Relaxed surfaces of SrNb2Se4 (Cmm2)

Miller indices refer to the conventional cell with roughly a = 7.0 Å, b = 15.5 Å, c = 6.1 Å. A slab's termination, or an adsorbate's site, needn't be the most stable one. Unless it was free, the lattice is the bulk crystal's, which may come from another functional.

A (010) slab (8 Nb, 16 Se and 4 Sr atoms), relaxed in r2SCAN+rVV10 with the first 10 atoms held:
28
Lattice="6.1072 0 0 0 7.0332 0 0 0 30.9023" pbc="T T F"
Se 0.041 0 13.22
Se 3.044 1.748 13.221
Se 6.049 3.517 13.234
Se 3.044 5.285 13.221
Sr 4.202 0 15.451
Sr 1.921 3.517 15.451
Se 0.041 0 17.682
Se 3.044 1.748 17.681
Se 6.049 3.517 17.668
Se 3.044 5.285 17.681
Sr 2.053 0 7.972
Se 6.045 0 9.915
Se 3.066 1.812 9.947
Se 6.104 3.517 9.91
Se 3.066 5.221 9.947
Nb 2.021 0 11.556
Nb 5.103 1.77 11.574
Nb 1.979 3.517 11.588
Nb 5.103 5.263 11.574
Nb 1.987 0 19.329
Nb 5.097 1.739 19.34
Nb 2.033 3.517 19.313
Nb 5.097 5.294 19.34
Se 6.092 0 21.009
Se 3.013 1.697 20.955
Se 0.073 3.517 20.963
Se 3.013 5.336 20.955
Sr 4.073 3.517 22.813

A (010) slab (16 Nb, 32 Se and 8 Sr atoms), relaxed in r2SCAN+rVV10:
56
Lattice="7.0332 0 0 0 12.2145 0 0 0 30.9023" pbc="T T F"
Sr 3.517 3.972 7.943
Sr 0 8.204 8.064
Se 0 0.016 9.934
Se 3.517 0.022 9.927
Se 0 6.036 9.901
Se 3.517 6.144 9.878
Se 1.816 9.241 9.947
Se 5.217 9.241 9.947
Se 1.711 3.006 9.956
Se 5.322 3.006 9.956
Nb 3.517 4.081 11.546
Nb 1.757 7.131 11.538
Nb 5.276 7.131 11.538
Nb 1.772 0.988 11.595
Nb 5.261 0.988 11.595
Nb 0 4.097 11.594
Nb 0 10.227 11.577
Nb 3.517 10.235 11.596
Se 0 0.052 13.247
Se 1.772 3.064 13.226
Se 5.261 3.064 13.226
Se 3.517 6.078 13.177
Se 0 6.179 13.202
Se 1.751 9.162 13.219
Se 5.282 9.162 13.219
Se 3.517 12.173 13.272
Sr 0 4.195 15.439
Sr 3.517 8.029 15.427
Sr 3.517 1.922 15.475
Sr 0 10.302 15.463
Se 3.517 6.065 17.63
Se 0 0.072 17.701
Se 1.751 3.054 17.683
Se 5.282 3.054 17.683
Se 0 6.159 17.656
Se 1.772 9.171 17.676
Se 5.261 9.171 17.676
Se 3.517 12.185 17.725
Nb 0 4.12 19.325
Nb 3.517 4.128 19.306
Nb 1.772 7.096 19.307
Nb 5.261 7.096 19.307
Nb 0 10.204 19.308
Nb 1.757 1.024 19.365
Nb 5.276 1.024 19.365
Nb 3.517 10.188 19.356
Se 1.711 9.113 20.946
Se 5.322 9.113 20.946
Se 3.517 0.037 21.025
Se 1.816 3.134 20.955
Se 5.217 3.134 20.955
Se 0 6.123 20.969
Se 3.517 6.129 20.975
Se 0 12.143 21.001
Sr 0 2.097 22.839
Sr 3.517 10.079 22.959

A (010) slab (8 Nb, 16 Se and 4 Sr atoms), relaxed in r2SCAN+rVV10 with the first 10 atoms held:
28
Lattice="6.1072 0 0 0 7.0332 0 0 0 28.6852" pbc="T T F"
Sr 4.202 0 13.234
Sr 1.921 3.517 13.234
Se 0.041 0 15.465
Se 3.044 1.748 15.464
Se 6.049 3.517 15.451
Se 3.044 5.285 15.464
Nb 2.007 0 17.127
Nb 5.095 1.758 17.11
Nb 2.007 3.517 17.092
Nb 5.095 5.275 17.11
Se 0.026 0 7.74
Se 3.07 1.767 7.771
Se 6.104 3.517 7.756
Se 3.07 5.267 7.771
Nb 2.04 0 9.37
Nb 5.126 1.734 9.379
Nb 2.009 3.517 9.381
Nb 5.126 5.299 9.379
Se 3.067 1.76 11.034
Se 6.058 3.517 11.036
Se 3.067 5.273 11.034
Se 0.078 0 11.053
Se 6.046 0 18.772
Se 3.041 1.764 18.766
Se 0.052 3.517 18.754
Se 3.041 5.269 18.766
Sr 4.235 3.517 20.906
Sr 1.864 0 20.976
